Relaxed point defects in AlGeTe (R-3m)

Each is one defect in a periodic cell, named by the atoms that it adds and removes. Nearby atoms may have rearranged, and its site needn't be the most stable one. Unless it was free, the lattice is the bulk crystal's, which may come from another functional.

Te in place of one Al atom (Al27Ge28Te29, charge -3), loosely relaxed in r2SCAN+rVV10:
84
Lattice="-8.1106 -7.024 0 2.0277 -10.536 0 -4.0553 -2.3413 23.7836" pbc="T T T"
Ge -6.071 -10.536 1.217
Ge -2.012 -10.546 1.228
Ge -8.098 -7.033 1.237
Ge 0.008 -7.027 1.227
Ge -2.022 -3.522 1.244
Ge -4.037 -14.052 1.259
Ge -4.049 -7.029 1.252
Ge -6.094 -12.864 2.041
Ge -4.055 -9.369 2.043
Ge -0.007 -9.36 2.05
Ge -2.028 -12.865 2.088
Ge -6.095 -5.851 2.081
Ge -2.033 -5.855 2.076
Ge -0.006 -2.343 2.053
Al -6.105 -12.861 4.495
Al -8.109 -9.367 4.509
Al -4.048 -9.388 4.499
Al -0.014 -9.363 4.511
Al -2.028 -5.871 4.547
Al -2.011 -12.874 4.561
Al -6.096 -5.86 4.551
Te -6.121 -15.194 5.752
Te -8.12 -11.699 5.785
Te -4.079 -11.712 5.772
Te 0.022 -11.686 5.794
Te -6.075 -8.228 5.761
Te -2.045 -8.22 5.796
Te -4.062 -4.693 5.788
Te -6.42 -6.1 8.705
Te -1.931 -12.682 8.863
Te -1.929 -5.917 9.063
Te -5.974 -12.91 9.376
Te -8.052 -9.47 9.424
Te -3.993 -9.415 9.426
Te -7.989 -16.317 9.677
Al -0.078 -11.809 10.448
Al -6.02 -8.016 10.407
Al -8.193 -11.879 10.5
Al -3.808 -11.921 10.518
Al -2.038 -8.036 10.548
Al -5.568 -15.232 10.632
Te -4.742 -4.656 11.363
Al -10.23 -8.283 13.012
Al -6.039 -8.003 12.962
Al -6.016 -15.149 13.146
Al -8.192 -11.784 13.056
Al -3.995 -11.822 13.071
Al -2.099 -8.087 13.114
Al -4.211 -4.639 13.778
Te -6.105 -10.481 14.106
Te -2.043 -10.507 14.348
Te -8.167 -7.048 14.278
Te -8.152 -14.057 14.459
Te -10.071 -10.494 14.553
Te -4.118 -7.134 14.66
Te -4.252 -13.896 14.807
Te -6.073 -15.226 18.027
Te -8.076 -11.702 17.997
Te -4.035 -11.674 18.039
Te -10.125 -8.178 18
Te -6.084 -8.194 18.011
Te -2.003 -8.191 18.019
Te -4.033 -4.67 18.027
Al -8.096 -14.035 19.285
Al -4.05 -14.034 19.275
Al -10.107 -10.519 19.267
Al -6.081 -10.523 19.295
Al -2.004 -10.52 19.302
Al -8.11 -7.026 19.293
Al -4.051 -7.026 19.271
Ge -8.09 -14.054 21.744
Ge -4.032 -14.056 21.736
Ge -10.115 -10.534 21.731
Ge -6.071 -10.54 21.749
Ge -8.097 -7.034 21.75
Ge -4.042 -7.027 21.73
Ge -10.114 -17.561 21.756
Ge -8.106 -16.382 22.587
Ge -10.139 -12.868 22.551
Ge -6.076 -12.875 22.563
Ge -2.024 -12.872 22.566
Ge -8.112 -9.359 22.582
Ge -4.057 -9.357 22.56
Ge -6.086 -5.85 22.569

Te in place of one Al atom (Al27Ge28Te29, charge -2, atomic moments summing to 0.6 μB), loosely relaxed in r2SCAN+rVV10:
84
Lattice="-8.1106 -7.024 0 2.0277 -10.536 0 -4.0553 -2.3413 23.7836" pbc="T T T"
Ge -4.048 -14.045 1.235
Ge -6.086 -10.536 1.214
Ge -2.023 -10.532 1.235
Ge -8.106 -7.02 1.213
Ge -4.054 -7.021 1.233
Ge 0.004 -7.017 1.23
Ge -2.027 -3.509 1.233
Ge -6.095 -12.865 2.045
Ge -4.079 -9.356 2.034
Ge -0.007 -9.35 2.041
Ge -6.101 -5.842 2.049
Ge -0.012 -2.323 2.034
Ge -2.042 -12.86 2.063
Ge -2.042 -5.842 2.056
Al -6.089 -12.875 4.506
Al -2.028 -12.871 4.529
Al -4.071 -9.368 4.492
Al 0.009 -9.37 4.5
Al -8.098 -9.342 4.489
Al -2.032 -5.858 4.522
Al -6.095 -5.849 4.513
Te -8.11 -11.678 5.743
Te -2.041 -8.221 5.743
Te -6.096 -15.217 5.783
Te -4.078 -11.695 5.762
Te 0.013 -11.699 5.766
Te -6.086 -8.184 5.781
Te -4.073 -4.685 5.768
Te -1.721 -6.036 8.778
Te -1.979 -12.724 8.952
Te -5.978 -12.883 9.277
Te -8.063 -9.327 9.37
Te -4.063 -9.341 9.368
Te -8.028 -16.465 9.524
Te -5.858 -5.709 9.498
Al -8.165 -11.803 10.352
Al -3.875 -11.796 10.453
Al -2.012 -8.028 10.457
Al -5.969 -15.191 10.594
Al -6.046 -8.061 10.598
Al -2.154 -1.375 10.562
Te -3.246 -4.836 11.558
Al -8.557 -11.797 12.902
Al -4.064 -11.776 13.011
Al -2.184 -8.083 13.021
Al -6.153 -15.172 13.132
Al -10.288 -8.321 13.129
Al -6.14 -8.175 13.129
Al -4.123 -4.711 13.903
Te -6.258 -10.642 14.079
Te -2.138 -10.5 14.328
Te -8.241 -7.028 14.335
Te -8.26 -14.033 14.362
Te -4.262 -13.952 14.61
Te -4.165 -7.231 14.696
Te -10.071 -10.458 14.768
Te -6.084 -15.22 18.011
Te -8.086 -11.713 18.019
Te -4.049 -11.684 18.01
Te -10.141 -8.172 18.021
Te -6.103 -8.204 18.02
Te -2.01 -8.185 18.018
Te -4.053 -4.676 18.037
Al -8.103 -14.043 19.294
Al -4.07 -14.028 19.273
Al -10.121 -10.523 19.272
Al -6.082 -10.534 19.295
Al -2.031 -10.518 19.29
Al -8.119 -7.014 19.292
Al -4.065 -7.034 19.27
Ge -10.127 -17.557 21.744
Ge -8.094 -14.05 21.75
Ge -4.047 -14.05 21.734
Ge -10.124 -10.538 21.732
Ge -8.103 -7.028 21.747
Ge -4.052 -7.027 21.73
Ge -6.069 -10.537 21.751
Ge -10.148 -12.873 22.548
Ge -2.033 -12.868 22.548
Ge -8.116 -16.381 22.569
Ge -6.085 -12.868 22.569
Ge -8.117 -9.358 22.566
Ge -4.06 -9.353 22.564
Ge -6.092 -5.844 22.562

Te in place of one Ge atom (Al28Ge27Te29, charge -2), loosely relaxed in r2SCAN+rVV10:
84
Lattice="-8.1106 -7.024 0 2.0277 -10.536 0 -4.0553 -2.3413 23.7836" pbc="T T T"
Ge -4.016 -14.002 1.189
Ge -6.07 -10.569 1.178
Ge -2.101 -10.565 1.164
Ge -3.935 -7.055 1.184
Ge 0.028 -6.968 1.179
Ge -2.069 -3.52 1.171
Ge -2.026 -12.852 2.049
Ge -4.096 -9.375 2.041
Ge -6.078 -12.9 2.058
Ge -0.322 -9.198 2.131
Ge -1.97 -5.832 2.063
Ge -5.718 -5.699 2.157
Ge -0.019 -2.772 2.245
Te -8.085 -7.03 2.267
Al -6.127 -12.855 4.522
Al -2.034 -12.922 4.515
Al -4.044 -9.358 4.508
Al -2.018 -5.868 4.548
Al -0.042 -9.339 4.56
Al -6.067 -5.85 4.57
Al -8.134 -9.4 4.651
Te -6.095 -15.199 5.794
Te -4.07 -11.715 5.756
Te -0.062 -11.695 5.816
Te -6.068 -8.214 5.823
Te -8.129 -11.774 5.916
Te -2.099 -8.181 5.881
Te -4.012 -4.668 5.873
Te -6.069 -12.856 9.347
Te -2.023 -12.858 9.343
Te -4.046 -9.358 9.344
Te -8.107 -9.347 9.333
Te 0.008 -9.341 9.344
Te -6.078 -5.841 9.341
Te -2.021 -5.836 9.356
Al -6.079 -15.199 10.627
Al -8.106 -11.687 10.623
Al -4.052 -11.693 10.641
Al -0.003 -11.685 10.621
Al -6.083 -8.188 10.619
Al -2.032 -8.183 10.631
Al -4.064 -4.664 10.626
Al -6.078 -15.225 13.17
Al -8.107 -11.713 13.164
Al -4.048 -11.711 13.181
Al -10.142 -8.196 13.165
Al -6.08 -8.203 13.163
Al -2.029 -8.212 13.171
Al -4.06 -4.687 13.168
Te -8.119 -14.057 14.445
Te -10.145 -10.542 14.443
Te -8.119 -7.034 14.448
Te -4.063 -7.031 14.449
Te -4.063 -14.054 14.463
Te -6.092 -10.54 14.454
Te -2.03 -10.544 14.471
Te -6.088 -15.234 17.952
Te -8.088 -11.712 17.975
Te -4.036 -11.707 17.989
Te -10.133 -8.197 18.004
Te -6.077 -8.202 17.999
Te -2.024 -8.191 17.963
Te -4.043 -4.676 18.008
Al -8.113 -14.058 19.234
Al -4.077 -14.054 19.262
Al -6.073 -10.552 19.262
Al -10.117 -10.539 19.287
Al -2.025 -10.523 19.281
Al -8.112 -7.022 19.264
Al -4.048 -7.024 19.255
Ge -10.124 -17.634 21.72
Ge -8.117 -14.054 21.694
Ge -3.989 -14.004 21.7
Ge -10.193 -10.487 21.729
Ge -6.072 -10.541 21.721
Ge -8.097 -7.021 21.723
Ge -4.049 -7.028 21.711
Ge -8.141 -16.386 22.503
Ge -6.085 -12.892 22.484
Ge -10.151 -12.839 22.493
Ge -8.127 -9.367 22.506
Ge -4.035 -9.362 22.501
Ge -6.089 -5.807 22.49
Ge -2.054 -12.864 22.818

Te in place of one Ge atom (Al28Ge27Te29, charge +1, atomic moments summing to 0.5 μB), relaxed in r2SCAN+rVV10:
84
Lattice="-8.1106 -7.024 0 2.0277 -10.536 0 -4.0553 -2.3413 23.7836" pbc="T T T"
Ge -6.074 -10.528 1.244
Ge -2.013 -10.529 1.232
Ge -8.112 -7.016 1.248
Ge 0.003 -7.024 1.225
Ge -4.084 -14.03 1.259
Ge -4.059 -7.029 1.279
Ge -1.999 -3.508 1.257
Ge -2.042 -12.866 2.023
Ge -2.033 -5.845 2.046
Ge -6.123 -12.85 2.071
Ge -4.061 -9.371 2.07
Ge -0.013 -9.346 2.057
Ge -6.106 -5.831 2.051
Ge 0.004 -2.318 2.071
Al -6.111 -12.876 4.536
Al -2.038 -12.885 4.493
Al -8.115 -9.364 4.536
Al -4.064 -9.367 4.533
Al -0.013 -9.362 4.52
Al -6.09 -5.849 4.517
Al -2.039 -5.849 4.516
Te -6.099 -15.225 5.778
Te -8.138 -11.703 5.794
Te -4.066 -11.717 5.766
Te -0.028 -11.708 5.764
Te -6.094 -8.184 5.783
Te -2.043 -8.188 5.777
Te -4.072 -4.677 5.768
Te -6.076 -12.868 9.337
Te -2.019 -12.872 9.334
Te -8.104 -9.358 9.329
Te -4.048 -9.362 9.336
Te 0.008 -9.358 9.337
Te -6.077 -5.849 9.337
Te -2.02 -5.843 9.339
Al -6.082 -15.209 10.613
Al -8.11 -11.695 10.613
Al -4.053 -11.701 10.614
Al 0.001 -11.699 10.611
Al -6.085 -8.19 10.611
Al -2.029 -8.186 10.612
Al -4.058 -4.674 10.613
Al -6.083 -15.229 13.162
Al -8.108 -11.718 13.162
Al -4.049 -11.713 13.162
Al -10.138 -8.199 13.161
Al -6.081 -8.2 13.16
Al -2.023 -8.207 13.16
Al -4.053 -4.692 13.162
Te -8.118 -14.058 14.443
Te -4.062 -14.054 14.437
Te -10.142 -10.54 14.437
Te -6.088 -10.541 14.435
Te -2.032 -10.541 14.448
Te -8.117 -7.032 14.445
Te -4.057 -7.034 14.437
Te -6.059 -15.209 18.022
Te -8.095 -11.715 17.975
Te -4.037 -11.722 17.972
Te -10.136 -8.205 17.997
Te -6.028 -8.222 17.971
Te -1.997 -8.2 17.986
Te -4.035 -4.694 17.968
Al -8.074 -7.053 19.13
Al -10.129 -10.556 19.244
Al -6.074 -10.564 19.238
Al -4.022 -7.017 19.246
Al -8.112 -14.039 19.267
Al -4.009 -14.046 19.258
Al -2.043 -10.529 19.253
Ge -8.088 -13.984 21.722
Ge -3.988 -14.01 21.715
Ge -10.211 -10.551 21.704
Ge -6.056 -10.589 21.696
Ge -2.12 -10.551 21.709
Ge -3.933 -7.069 21.705
Te -8.073 -7.029 21.791
Ge -8.406 -16.251 22.613
Ge -10.106 -12.859 22.576
Ge -6.053 -12.909 22.566
Ge -2.033 -12.835 22.588
Ge -8.133 -9.69 22.632
Ge -4.115 -9.371 22.559
Ge -5.765 -5.744 22.609

Te in place of one Ge atom (Al28Ge27Te29, charge -1, atomic moments summing to 0.4 μB), loosely relaxed in r2SCAN+rVV10:
84
Lattice="-8.1106 -7.024 0 2.0277 -10.536 0 -4.0553 -2.3413 23.7836" pbc="T T T"
Ge -4.021 -14.006 1.18
Ge -6.067 -10.573 1.169
Ge -2.101 -10.569 1.163
Ge -3.951 -7.062 1.179
Ge 0.025 -6.969 1.172
Ge -2.073 -3.526 1.164
Ge -2.028 -12.858 2.045
Ge -4.097 -9.379 2.035
Ge -6.077 -12.899 2.05
Ge -0.326 -9.197 2.134
Ge -1.987 -5.835 2.051
Ge -5.735 -5.7 2.158
Ge -0.021 -2.749 2.215
Te -8.096 -7.032 2.26
Al -6.122 -12.863 4.516
Al -2.034 -12.916 4.511
Al -4.046 -9.362 4.502
Al -2.022 -5.86 4.538
Al -8.133 -9.394 4.628
Al -0.046 -9.342 4.564
Al -6.059 -5.85 4.577
Te -4.07 -11.715 5.748
Te -6.094 -15.205 5.782
Te -0.056 -11.697 5.805
Te -6.07 -8.215 5.808
Te -8.126 -11.769 5.891
Te -2.101 -8.174 5.864
Te -4.012 -4.662 5.867
Te -2.023 -12.862 9.345
Te -8.107 -9.353 9.33
Te 0.008 -9.349 9.346
Te -6.077 -5.846 9.342
Te -6.071 -12.864 9.351
Te -4.049 -9.363 9.351
Te -2.019 -5.841 9.361
Al -6.079 -15.205 10.628
Al -8.106 -11.688 10.625
Al -4.053 -11.697 10.64
Al 0 -11.692 10.622
Al -6.088 -8.189 10.62
Al -2.031 -8.186 10.631
Al -4.062 -4.667 10.627
Al -6.077 -15.224 13.175
Al -8.105 -11.71 13.17
Al -4.05 -11.707 13.184
Al -10.14 -8.195 13.17
Al -6.082 -8.199 13.168
Al -2.029 -8.205 13.175
Al -4.059 -4.685 13.172
Te -8.118 -14.052 14.446
Te -10.143 -10.538 14.445
Te -4.062 -14.049 14.461
Te -6.09 -10.534 14.456
Te -2.029 -10.538 14.467
Te -8.118 -7.03 14.453
Te -4.064 -7.026 14.45
Te -6.089 -15.229 17.968
Te -8.083 -11.705 17.983
Te -4.039 -11.706 18.008
Te -10.128 -8.196 18.017
Te -6.077 -8.195 18.014
Te -2.021 -8.183 17.968
Te -4.041 -4.676 18.012
Al -8.112 -14.048 19.24
Al -4.07 -14.057 19.272
Al -10.119 -10.538 19.291
Al -6.073 -10.544 19.272
Al -2.023 -10.516 19.28
Al -8.112 -7.015 19.272
Al -4.044 -7.02 19.261
Ge -10.121 -17.635 21.718
Ge -8.113 -14.054 21.702
Ge -3.981 -14.01 21.711
Ge -10.193 -10.49 21.733
Ge -6.07 -10.545 21.734
Ge -8.099 -7.025 21.733
Ge -4.045 -7.031 21.719
Ge -8.143 -16.388 22.501
Ge -6.078 -12.898 22.488
Ge -10.148 -12.843 22.493
Ge -8.128 -9.373 22.509
Ge -4.031 -9.367 22.499
Ge -6.088 -5.816 22.491
Ge -2.048 -12.86 22.815

Te in place of one Ge atom (Al64Ge63Te65, charge +2), relaxed in r2SCAN+rVV10:
192
Lattice="-16.2212 0 0 -8.1106 -14.048 0 -8.1106 4.6827 23.7836" pbc="T T T"
Ge -22.295 -10.543 1.218
Ge -18.242 -10.533 1.215
Ge -14.195 -10.531 1.217
Ge -10.146 -10.54 1.217
Ge -20.257 -7.038 1.223
Ge -16.219 -7.029 1.216
Ge -12.183 -7.031 1.223
Ge -18.241 -3.52 1.217
Ge -14.203 -3.515 1.218
Ge -16.222 -0.001 1.207
Ge -12.165 0.011 1.22
Ge -8.11 0.024 1.226
Ge -4.056 0.01 1.219
Ge -8.108 -7.024 1.271
Ge -10.136 -3.509 1.273
Ge -6.087 -3.514 1.275
Ge -22.312 -12.883 2.032
Ge -18.256 -12.87 2.038
Ge -14.191 -12.87 2.037
Ge -10.135 -12.882 2.03
Ge -20.274 -9.378 2.035
Ge -16.221 -9.367 2.037
Ge -12.17 -9.371 2.035
Ge -8.111 -9.391 2.031
Ge -18.242 -5.857 2.034
Ge -14.204 -5.853 2.036
Ge -10.159 -5.866 2.033
Ge -6.061 -5.87 2.035
Ge -16.225 -2.338 2.031
Ge -12.19 -2.329 2.032
Ge -8.113 -2.315 2.038
Ge -4.037 -2.332 2.029
Al -22.313 -12.881 4.493
Al -18.26 -12.875 4.498
Al -14.199 -12.874 4.498
Al -10.146 -12.881 4.491
Al -20.282 -9.373 4.496
Al -16.229 -9.368 4.497
Al -12.178 -9.372 4.496
Al -8.12 -9.372 4.497
Al -18.252 -5.857 4.495
Al -14.208 -5.855 4.496
Al -10.146 -5.856 4.501
Al -6.091 -5.856 4.503
Al -16.231 -2.343 4.492
Al -12.178 -2.342 4.498
Al -8.119 -2.343 4.505
Al -4.063 -2.343 4.496
Te -22.314 -8.198 5.748
Te -10.146 -8.198 5.749
Te -20.283 -4.683 5.749
Te -12.175 -4.684 5.749
Te -24.34 -11.71 5.753
Te -20.29 -11.712 5.758
Te -16.23 -11.71 5.755
Te -12.167 -11.711 5.757
Te -18.26 -8.196 5.754
Te -14.2 -8.194 5.755
Te -16.231 -4.678 5.756
Te -8.12 -4.685 5.754
Te -18.259 -1.173 5.752
Te -14.203 -1.173 5.754
Te -10.15 -1.173 5.751
Te -6.089 -1.171 5.75
Te -24.329 -9.36 9.332
Te -20.274 -9.361 9.334
Te -16.217 -9.362 9.331
Te -12.162 -9.361 9.333
Te -18.247 -5.851 9.334
Te -14.189 -5.85 9.334
Te -22.302 -5.849 9.332
Te -10.133 -5.849 9.332
Te -20.275 -2.338 9.333
Te -16.218 -2.339 9.332
Te -12.16 -2.339 9.332
Te -8.107 -2.339 9.333
Te -18.246 1.174 9.332
Te -14.19 1.174 9.332
Te -10.134 1.175 9.334
Te -6.08 1.175 9.334
Al -24.328 -11.703 10.607
Al -20.273 -11.703 10.61
Al -16.218 -11.702 10.611
Al -12.162 -11.702 10.609
Al -22.301 -8.19 10.61
Al -18.245 -8.193 10.61
Al -14.191 -8.192 10.61
Al -10.135 -8.19 10.611
Al -20.274 -4.679 10.61
Al -16.218 -4.681 10.609
Al -12.161 -4.68 10.61
Al -8.107 -4.679 10.612
Al -18.246 -1.168 10.607
Al -14.189 -1.168 10.607
Al -10.134 -1.167 10.611
Al -6.08 -1.167 10.61
Al -26.364 -8.198 13.161
Al -22.308 -8.197 13.16
Al -18.255 -8.198 13.16
Al -14.196 -8.198 13.16
Al -24.336 -4.687 13.162
Al -20.281 -4.688 13.16
Al -16.225 -4.688 13.159
Al -12.168 -4.688 13.16
Al -22.31 -1.175 13.16
Al -18.253 -1.175 13.157
Al -14.197 -1.176 13.157
Al -10.141 -1.175 13.161
Al -20.281 2.337 13.159
Al -16.225 2.337 13.157
Al -12.17 2.338 13.16
Al -8.115 2.336 13.161
Te -26.362 -10.542 14.438
Te -22.31 -10.541 14.439
Te -18.253 -10.54 14.438
Te -14.197 -10.54 14.438
Te -24.336 -7.029 14.44
Te -20.282 -7.028 14.441
Te -16.226 -7.029 14.437
Te -12.169 -7.028 14.441
Te -22.307 -3.516 14.44
Te -18.252 -3.515 14.437
Te -14.197 -3.516 14.437
Te -10.143 -3.516 14.44
Te -20.279 -0.005 14.437
Te -16.225 -0.004 14.439
Te -12.172 -0.005 14.438
Te -8.115 -0.005 14.441
Te -26.347 -8.178 17.988
Te -22.292 -8.181 17.988
Te -18.238 -8.194 17.992
Te -14.184 -8.191 17.99
Te -24.32 -4.678 18.003
Te -20.275 -4.685 17.988
Te -16.211 -4.685 17.987
Te -12.145 -4.686 17.99
Te -22.302 -1.17 17.989
Te -18.269 -1.186 17.997
Te -14.153 -1.188 18.001
Te -10.118 -1.174 17.992
Te -20.269 2.348 17.988
Te -12.155 2.344 17.992
Te -8.099 2.345 17.993
Te -16.211 2.379 18
Al -16.212 0.002 19.056
Al -18.242 -3.546 19.249
Al -14.18 -3.549 19.247
Al -20.299 0.021 19.249
Al -18.268 3.54 19.246
Al -28.382 -7.025 19.257
Al -24.318 -7.019 19.264
Al -20.26 -7.023 19.259
Al -16.211 -7.031 19.257
Al -26.347 -3.51 19.266
Al -22.292 -3.507 19.264
Al -24.321 0.01 19.26
Al -12.121 0.016 19.251
Al -22.302 3.522 19.257
Al -14.154 3.539 19.251
Al -10.119 3.519 19.259
Ge -28.367 -7.019 21.714
Ge -24.319 -7.005 21.722
Ge -20.276 -7.022 21.717
Ge -16.212 -7.033 21.715
Ge -18.297 -3.561 21.708
Ge -14.123 -3.56 21.704
Ge -26.336 -3.519 21.724
Ge -22.302 -3.516 21.722
Ge -24.326 -0.011 21.717
Ge -20.339 -0.022 21.708
Te -16.222 -0.006 21.727
Ge -12.093 -0.032 21.709
Ge -22.303 3.514 21.715
Ge -10.126 3.512 21.717
Ge -18.249 3.595 21.704
Ge -14.181 3.587 21.71
Ge -16.217 -9.369 22.541
Ge -20.244 -9.351 22.553
Ge -28.414 -9.346 22.555
Ge -24.326 -9.336 22.564
Ge -26.351 -5.855 22.551
Ge -22.293 -5.852 22.552
Ge -18.245 -5.893 22.552
Ge -14.184 -5.893 22.553
Ge -16.209 -2.625 22.618
Ge -12.137 -2.358 22.561
Ge -24.322 -2.344 22.551
Ge -20.286 -2.35 22.56
Ge -22.335 1.184 22.553
Ge -10.105 1.18 22.552
Ge -18.484 1.321 22.62
Ge -13.952 1.307 22.623

Al in place of one Ge atom (Al65Ge63Te64, charge -1), relaxed in r2SCAN+rVV10:
192
Lattice="-16.2212 0 0 -8.1106 -14.048 0 -8.1106 4.6827 23.7836" pbc="T T T"
Ge -18.257 -10.534 1.244
Ge -14.197 -10.533 1.244
Ge -20.281 -7.023 1.245
Ge -16.228 -7.019 1.244
Ge -12.177 -7.026 1.245
Ge -8.119 -7.035 1.238
Ge -10.155 -3.506 1.24
Ge -6.088 -3.508 1.239
Ge -8.118 0.007 1.242
Ge -10.157 -10.552 1.254
Ge -22.294 -10.547 1.252
Ge -18.244 -3.516 1.256
Ge -14.222 -3.513 1.258
Al -16.225 0.003 1.251
Ge -12.172 0.019 1.252
Ge -4.065 0.016 1.254
Ge -22.308 -12.879 2.049
Ge -18.251 -12.882 2.046
Ge -14.206 -12.881 2.046
Ge -20.286 -9.36 2.045
Ge -16.228 -9.366 2.043
Ge -12.166 -9.363 2.046
Ge -8.116 -9.382 2.04
Ge -18.264 -5.854 2.047
Ge -14.195 -5.853 2.045
Ge -10.146 -5.854 2.039
Ge -6.095 -5.856 2.04
Ge -12.185 -2.336 2.043
Ge -8.121 -2.342 2.04
Ge -4.061 -2.339 2.044
Ge -10.149 -12.886 2.051
Ge -16.237 -2.339 2.056
Al -22.283 -12.863 4.485
Al -18.264 -12.879 4.503
Al -14.203 -12.878 4.503
Al -10.181 -12.864 4.488
Al -20.285 -9.376 4.503
Al -16.232 -9.37 4.499
Al -12.177 -9.376 4.503
Al -8.12 -9.382 4.494
Al -18.258 -5.853 4.504
Al -14.208 -5.856 4.502
Al -10.153 -5.86 4.493
Al -6.093 -5.859 4.495
Al -16.237 -2.384 4.493
Al -12.189 -2.34 4.496
Al -8.125 -2.341 4.494
Al -4.059 -2.34 4.498
Te -24.342 -11.718 5.754
Te -20.266 -11.701 5.801
Te -16.233 -11.71 5.765
Te -12.199 -11.701 5.8
Te -22.317 -8.198 5.761
Te -18.258 -8.197 5.764
Te -14.205 -8.199 5.764
Te -10.143 -8.198 5.761
Te -20.294 -4.684 5.765
Te -16.232 -4.715 5.802
Te -12.172 -4.683 5.763
Te -8.123 -4.686 5.757
Te -18.257 -1.169 5.758
Te -14.213 -1.169 5.753
Te -10.151 -1.178 5.764
Te -6.096 -1.177 5.762
Te -24.328 -9.361 9.337
Te -20.271 -9.361 9.345
Te -16.217 -9.362 9.341
Te -12.162 -9.36 9.344
Te -22.301 -5.85 9.34
Te -18.246 -5.851 9.345
Te -14.189 -5.851 9.344
Te -10.135 -5.85 9.341
Te -20.274 -2.337 9.337
Te -16.218 -2.337 9.337
Te -12.161 -2.338 9.336
Te -8.107 -2.339 9.341
Te -18.245 1.174 9.337
Te -14.191 1.173 9.338
Te -10.133 1.173 9.344
Te -6.081 1.174 9.344
Al -24.328 -11.703 10.617
Al -20.273 -11.705 10.62
Al -16.217 -11.702 10.624
Al -12.16 -11.704 10.62
Al -22.301 -8.191 10.621
Al -18.243 -8.192 10.624
Al -14.19 -8.192 10.624
Al -10.131 -8.191 10.621
Al -20.273 -4.677 10.621
Al -16.217 -4.677 10.62
Al -12.16 -4.678 10.621
Al -8.106 -4.68 10.621
Al -18.245 -1.167 10.617
Al -14.189 -1.168 10.617
Al -10.135 -1.17 10.621
Al -6.078 -1.169 10.621
Al -26.36 -8.196 13.172
Al -22.308 -8.196 13.172
Al -18.254 -8.197 13.175
Al -14.195 -8.198 13.175
Al -24.335 -4.686 13.173
Al -20.282 -4.686 13.172
Al -16.225 -4.685 13.172
Al -12.167 -4.685 13.172
Al -22.309 -1.177 13.172
Al -18.251 -1.173 13.168
Al -14.198 -1.174 13.169
Al -10.14 -1.175 13.172
Al -20.278 2.337 13.171
Al -16.224 2.337 13.168
Al -12.171 2.338 13.171
Al -8.113 2.336 13.174
Te -26.359 -10.539 14.451
Te -22.309 -10.538 14.451
Te -18.252 -10.541 14.453
Te -14.194 -10.541 14.454
Te -24.333 -7.026 14.457
Te -20.28 -7.026 14.456
Te -16.223 -7.027 14.453
Te -12.166 -7.026 14.455
Te -22.307 -3.516 14.457
Te -18.253 -3.513 14.451
Te -14.195 -3.514 14.452
Te -10.139 -3.515 14.457
Te -20.279 -0.006 14.451
Te -16.224 -0.003 14.452
Te -12.169 -0.005 14.451
Te -8.112 -0.005 14.456
Te -26.351 -8.193 18.044
Te -22.296 -8.192 18.044
Te -18.25 -8.187 18.039
Te -14.181 -8.188 18.039
Te -24.324 -4.68 18.049
Te -20.27 -4.682 18.047
Te -16.216 -4.667 18.023
Te -12.159 -4.681 18.044
Te -22.3 -1.167 18.045
Te -18.245 -1.168 18.047
Te -14.188 -1.17 18.044
Te -10.133 -1.168 18.047
Te -20.263 2.338 18.028
Te -16.216 2.344 18.044
Te -12.168 2.34 18.025
Te -8.108 2.337 18.041
Al -28.379 -7.023 19.316
Al -24.323 -7.024 19.315
Al -20.268 -7.022 19.32
Al -16.214 -7.007 19.299
Al -26.355 -3.509 19.316
Al -22.294 -3.506 19.317
Al -18.239 -3.51 19.314
Al -14.19 -3.511 19.311
Al -24.327 0.005 19.32
Al -20.271 0.007 19.315
Al -16.214 0.003 19.31
Al -12.162 0.007 19.312
Al -22.29 3.509 19.302
Al -18.245 3.512 19.312
Al -14.185 3.512 19.312
Al -10.144 3.511 19.302
Ge -16.219 -7.033 21.741
Ge -22.316 3.52 21.743
Ge -10.133 3.521 21.744
Ge -28.391 -7.027 21.77
Ge -24.331 -7.021 21.771
Ge -20.269 -7.025 21.774
Ge -26.362 -3.509 21.772
Ge -22.307 -3.509 21.773
Ge -18.249 -3.521 21.77
Ge -14.193 -3.521 21.767
Ge -24.336 0.011 21.775
Ge -20.29 0.008 21.772
Ge -16.225 0.001 21.765
Ge -12.161 0.009 21.769
Ge -18.258 3.517 21.768
Ge -14.188 3.518 21.767
Ge -28.401 -9.372 22.582
Ge -24.334 -9.37 22.572
Ge -20.269 -9.371 22.583
Ge -16.226 -9.366 22.578
Ge -26.364 -5.857 22.576
Ge -22.3 -5.856 22.576
Ge -18.237 -5.863 22.583
Ge -14.203 -5.864 22.581
Ge -24.336 -2.336 22.576
Ge -20.276 -2.341 22.575
Ge -16.222 -2.346 22.57
Ge -12.173 -2.338 22.574
Ge -22.312 1.185 22.587
Ge -18.255 1.17 22.572
Ge -14.198 1.171 22.572
Ge -10.142 1.185 22.585
